Relaxed surfaces of Gd25Rh53 (P-6m2)

Miller indices refer to the conventional cell with roughly a = 5.3 Å, c = 56.5 Å. A slab's termination, or an adsorbate's site, needn't be the most stable one. Unless it was free, the lattice is the bulk crystal's, which may come from another functional.

A (0001) slab (Gd25Rh53, net moment 174.4 μB), relaxed in r2SCAN with the first 65 atoms held:
78
Lattice="5.3053 0 0 -2.6527 4.5946 0 0 0 71.1776" pbc="T T F"
Rh 0 0 12.026
Gd 0 3.063 12.55
Rh 1.327 0.766 14.197
Rh 3.978 0.766 14.197
Rh 2.653 3.062 14.197
Gd 0 3.063 15.818
Rh 2.653 1.532 16.375
Gd 0 0 16.915
Rh 2.653 0 18.55
Rh -1.326 2.297 18.55
Rh 1.326 2.297 18.55
Gd 0 0 20.173
Rh 0 3.063 20.727
Gd 2.653 1.532 21.271
Rh 0 1.53 22.9
Rh -1.328 3.83 22.9
Rh 1.328 3.83 22.9
Gd 2.653 1.532 24.537
Rh 0 0 25.081
Gd 0 3.063 25.61
Rh 1.323 0.764 27.27
Rh 3.982 0.764 27.27
Rh 2.653 3.067 27.27
Gd 0 3.063 28.827
Rh 2.653 1.532 29.449
Gd 0 0 29.981
Rh -1.308 2.308 31.617
Rh 1.308 2.308 31.617
Rh 0 4.573 31.617
Gd 0 0 33.253
Rh 2.653 1.532 33.786
Gd 0 3.063 34.408
Rh 1.323 0.764 35.964
Rh 3.982 0.764 35.964
Rh 2.653 3.067 35.964
Gd 0 3.063 37.624
Rh 0 0 38.153
Gd 2.653 1.532 38.697
Rh 0 1.53 40.334
Rh -1.328 3.83 40.334
Rh 1.328 3.83 40.334
Gd 2.653 1.532 41.963
Rh 0 3.063 42.507
Gd 0 0 43.062
Rh 2.653 0 44.685
Rh -1.326 2.297 44.685
Rh 1.326 2.297 44.685
Gd 0 0 46.319
Rh 2.653 1.532 46.859
Gd 0 3.063 47.416
Rh 1.327 0.766 49.038
Rh 3.978 0.766 49.038
Rh 2.653 3.062 49.038
Gd 0 3.063 50.684
Rh 0 0 51.209
Gd 2.653 1.532 51.77
Rh 0 1.524 53.398
Rh -1.333 3.833 53.398
Rh 1.333 3.833 53.398
Gd 2.653 1.532 55.008
Rh 0 3.063 55.544
Gd 0 0 56.288
Rh 2.653 0.004 57.759
Rh 1.33 2.295 57.759
Rh 3.976 2.295 57.759
Rh 0 3.063 7.775
Gd 2.653 1.532 8.18
Rh 0 1.527 9.866
Rh -1.33 3.831 9.866
Rh 1.33 3.831 9.866
Gd 2.653 1.532 11.471
Gd 0 0 59.833
Rh 2.653 1.532 59.892
Rh 0 3.063 59.909
Rh 2.653 0.002 62.006
Rh 1.328 2.296 62.006
Rh 3.977 2.296 62.006
Gd 0 0 63.327
